Relaxed structures: P-3m1 HfS2(0001) on Cmc21 Ag2GeS3(100)

4 cells of HfS2(0001) on 1 of Ag2GeS3(100), with [1-100] along [001]; the film is strained by +2.3% and −3.6% in the plane and +0.9% along its normal. The learned potential PET-MAD placed the film on the substrate, for up to three pairs of terminations. DFT then relaxed up to 6 Å on each side of the interface, with the rest of the substrate held and the rest of the film rigid, and the same atoms of each slab alone.

The interface (16 Ag, 8 Ge, 16 Hf and 56 S atoms), relaxed in r2SCAN+rVV10:
96
Lattice="6.4303 0 0 0 6.995 0 0 0 60.48" pbc="T T F"
S 0.734 2.043 7.815
S 3.943 4.957 7.81
Ag 3.017 2.766 8.463
Ag 6.223 4.227 8.459
Ge 0.211 1.108 9.696
Ge 3.424 5.888 9.694
S 4.315 0.989 9.768
S 1.099 6.005 9.761
Ag 3.218 2.52 11.544
Ag 0.007 4.477 11.546
S 0.745 2.107 11.562
S 3.961 4.892 11.561
S 3.93 1.36 13.731
S 0.715 5.635 13.731
Ag 6.422 1.037 13.775
Ag 3.207 5.958 13.775
Ge 3.397 2.377 15.577
S 1.06 2.51 15.577
S 4.275 4.485 15.577
Ge 0.181 4.618 15.577
Ag 6.422 1.037 17.378
S 3.93 1.36 17.423
S 0.715 5.635 17.423
Ag 3.207 5.958 17.378
S 0.715 2.138 19.585
Ag 3.207 2.46 19.63
Ag 6.422 4.535 19.63
S 3.93 4.857 19.585
S 4.275 0.988 21.431
Ge 0.181 1.121 21.431
Ge 3.397 5.875 21.431
S 1.06 6.007 21.431
Ag 3.207 2.46 23.233
Ag 6.422 4.535 23.233
S 0.715 2.138 23.277
S 3.93 4.857 23.277
S 4.031 1.438 25.449
S 0.806 5.611 25.411
Ag 0.096 1.014 25.527
Ag 3.289 6.056 25.453
S 1.117 2.474 27.341
Ge 3.447 2.474 27.273
Ge 0.291 4.586 27.262
S 4.375 4.563 27.253
Ag 3.212 6.351 28.638
Ag 6.09 0.544 28.849
S 0.923 5.511 29.129
S 3.971 1.638 29.208
S 5.771 1.091 32.06
S 2.535 2.851 32.063
S 5.749 4.595 32.06
S 2.552 6.351 32.058
Hf 1.457 1.103 33.516
Hf 4.66 2.85 33.505
Hf 1.444 4.595 33.505
Hf 4.671 6.341 33.517
S 3.572 1.099 34.962
S 0.347 2.849 34.957
S 3.562 4.594 34.959
S 0.356 6.345 34.962
S 5.664 1.1 37.955
S 2.449 2.849 37.955
S 5.664 4.598 37.955
S 2.449 6.347 37.955
Hf 1.348 1.101 39.402
Hf 4.563 2.85 39.402
Hf 1.348 4.598 39.402
Hf 4.563 6.347 39.402
S 3.468 1.102 40.85
S 0.253 2.851 40.85
S 3.468 4.599 40.85
S 0.253 6.348 40.85
S 5.664 1.1 43.89
S 2.449 2.849 43.89
S 5.664 4.598 43.89
S 2.449 6.347 43.89
Hf 1.348 1.101 45.337
Hf 4.563 2.85 45.337
Hf 1.348 4.598 45.337
Hf 4.563 6.347 45.337
S 3.468 1.102 46.785
S 0.253 2.851 46.785
S 3.468 4.599 46.785
S 0.253 6.348 46.785
S 5.589 1.097 49.797
S 2.374 2.846 49.797
S 5.589 4.595 49.797
S 2.374 6.344 49.797
Hf 1.272 1.092 51.243
Hf 4.487 2.841 51.243
Hf 1.272 4.59 51.243
Hf 4.487 6.339 51.243
S 3.385 1.099 52.69
S 0.17 2.848 52.69
S 3.385 4.597 52.69
S 0.17 6.345 52.69

The strained slab of P-3m1 HfS2(0001) alone (16 Hf and 32 S atoms), relaxed in r2SCAN+rVV10:
48
Lattice="6.4303 0 0 0 6.995 0 0 0 34.56" pbc="T T F"
S 5.758 1.104 6.963
S 2.543 2.852 6.963
S 5.759 4.601 6.963
S 2.543 6.349 6.963
Hf 1.447 1.103 8.412
Hf 4.662 2.852 8.412
Hf 1.447 4.601 8.413
Hf 4.662 6.349 8.412
S 3.567 1.103 9.862
S 0.351 2.852 9.862
S 3.567 4.601 9.862
S 0.351 6.35 9.862
S 5.662 1.106 12.86
S 2.446 2.855 12.86
S 5.662 4.604 12.86
S 2.446 6.352 12.86
Hf 1.345 1.106 14.307
Hf 4.561 2.855 14.307
Hf 1.345 4.604 14.307
Hf 4.561 6.353 14.307
S 3.466 1.107 15.755
S 0.251 2.856 15.755
S 3.466 4.605 15.755
S 0.251 6.354 15.755
S 5.662 1.106 18.795
S 2.446 2.855 18.795
S 5.662 4.604 18.795
S 2.446 6.352 18.795
Hf 1.345 1.106 20.242
Hf 4.561 2.855 20.242
Hf 1.345 4.604 20.242
Hf 4.561 6.353 20.242
S 3.466 1.107 21.69
S 0.251 2.856 21.69
S 3.466 4.605 21.69
S 0.251 6.354 21.69
S 5.587 1.103 24.702
S 2.371 2.852 24.702
S 5.587 4.601 24.702
S 2.371 6.349 24.702
Hf 1.269 1.098 26.148
Hf 4.484 2.847 26.148
Hf 1.269 4.595 26.148
Hf 4.484 6.344 26.148
S 3.382 1.105 27.595
S 0.167 2.853 27.595
S 3.382 4.602 27.595
S 0.167 6.351 27.595
